Relaxed crystal structures

LiNi4Zn8 (I4/mmm), relaxed in r2SCAN:
{"group": "I4/mmm", "cell": {"a": 8.306, "c": 5.054}, "sites": [["Li", "2a", 0, 0, 0], ["Ni", "8f", 0.25, 0.25, 0.25], ["Zn", "8i", 0.315, 0, 0], ["Zn", "8j", 0.2729, 0.5, 0]]}

Hf8Ni4N (Imma), relaxed in r2SCAN:
{"group": "Imma", "cell": {"a": 8.498, "b": 8.545, "c": 12.048}, "sites": [["Hf", "4a", 0, 0, 0], ["Hf", "4c", 0.25, 0.25, 0.25], ["Hf", "4e", 0, 0.25, 0.4378], ["Hf", "4e", 0, 0.25, 0.8097], ["Hf", "16j", 0.1885, 0.0652, 0.6267], ["Ni", "8h", 0, 0.0645, 0.22], ["Ni", "8i", 0.193, 0.25, 0.0309], ["N", "4d", 0.25, 0.25, 0.75]]}

CuNi4Se8 (F-43m), relaxed in r2SCAN:
{"group": "F-43m", "cell": {"a": 9.987}, "sites": [["Cu", "4a", 0, 0, 0], ["Ni", "16e", 0.3777, 0.3777, 0.3777], ["Se", "16e", 0.1363, 0.1363, 0.1363], ["Se", "16e", 0.6146, 0.6146, 0.6146]]}

CeNi4Zn8 (I4/mmm), relaxed in r2SCAN:
{"group": "I4/mmm", "cell": {"a": 8.553, "c": 4.983}, "sites": [["Ce", "2a", 0, 0, 0], ["Ni", "8f", 0.25, 0.25, 0.25], ["Zn", "8i", 0.3458, 0, 0], ["Zn", "8j", 0.2724, 0.5, 0]]}
